Relaxed surfaces of Ti2CN (P4/nmm)

Miller indices refer to the conventional cell with roughly a = 3.0 Å, c = 8.6 Å. A slab's termination, or an adsorbate's site, needn't be the most stable one. Unless it was free, the lattice is the bulk crystal's, which may come from another functional.

A (001) slab (2 C, 2 N and 4 Ti atoms), relaxed in r2SCAN:
8
Lattice="3.0225 0 0 0 3.0225 0 0 0 21.1787" pbc="T T F"
N 0.756 0.756 7.343
Ti 2.267 2.267 7.486
Ti 0.756 0.756 9.546
C 2.267 2.267 9.467
Ti 2.267 2.267 11.633
C 0.756 0.756 11.712
Ti 0.756 0.756 13.693
N 2.267 2.267 13.835

A (001) slab with H added as an adsorbate (8 C, 1 H, 8 N and 16 Ti atoms), relaxed in r2SCAN with the first 16 atoms held:
33
Lattice="6.045 0 0 0 6.045 0 0 0 21.1787" pbc="T T F"
N 0.756 0.756 6.093
N 3.778 0.756 6.093
N 0.756 3.778 6.093
N 3.778 3.778 6.093
Ti 2.267 2.267 6.236
Ti 5.289 2.267 6.236
Ti 2.267 5.289 6.236
Ti 5.289 5.289 6.236
C 2.267 2.267 8.217
C 5.289 2.267 8.217
C 2.267 5.289 8.217
C 5.289 5.289 8.217
Ti 0.756 0.756 8.296
Ti 3.778 0.756 8.296
Ti 0.756 3.778 8.296
Ti 3.778 3.778 8.296
Ti 2.267 2.267 10.327
Ti 5.289 2.267 10.383
Ti 2.267 5.289 10.383
Ti 5.289 5.289 10.363
C 0.761 0.761 10.463
C 3.773 0.761 10.463
C 0.761 3.773 10.463
C 3.773 3.773 10.463
Ti 0.715 0.715 12.441
Ti 3.819 0.715 12.441
Ti 0.715 3.819 12.441
Ti 3.819 3.819 12.441
N 5.289 2.267 12.617
N 2.267 5.289 12.617
N 5.289 5.289 12.596
N 2.267 2.267 12.839
H 2.267 2.267 13.869

A (001) slab with H added as an adsorbate (8 C, 1 H, 8 N and 16 Ti atoms), relaxed in r2SCAN with the first 16 atoms held:
33
Lattice="6.045 0 0 0 6.045 0 0 0 21.1787" pbc="T T F"
N 0.756 0.756 6.093
N 3.778 0.756 6.093
N 0.756 3.778 6.093
N 3.778 3.778 6.093
Ti 2.267 2.267 6.236
Ti 5.289 2.267 6.236
Ti 2.267 5.289 6.236
Ti 5.289 5.289 6.236
C 2.267 2.267 8.217
C 5.289 2.267 8.217
C 2.267 5.289 8.217
C 5.289 5.289 8.217
Ti 0.756 0.756 8.296
Ti 3.778 0.756 8.296
Ti 0.756 3.778 8.296
Ti 3.778 3.778 8.296
C 0.756 0.756 10.442
Ti 2.253 2.253 10.403
Ti 5.303 2.253 10.403
C 3.778 3.778 10.445
Ti 2.253 5.303 10.403
Ti 5.303 5.303 10.403
C 3.778 0.756 10.466
C 0.756 3.778 10.466
Ti 3.778 3.778 12.43
Ti 3.778 0.756 12.464
Ti 0.756 3.778 12.464
Ti 0.756 0.756 12.619
N 2.281 2.281 12.563
N 5.275 2.281 12.563
N 2.281 5.275 12.563
N 5.275 5.275 12.563
H 0.756 0.756 14.38
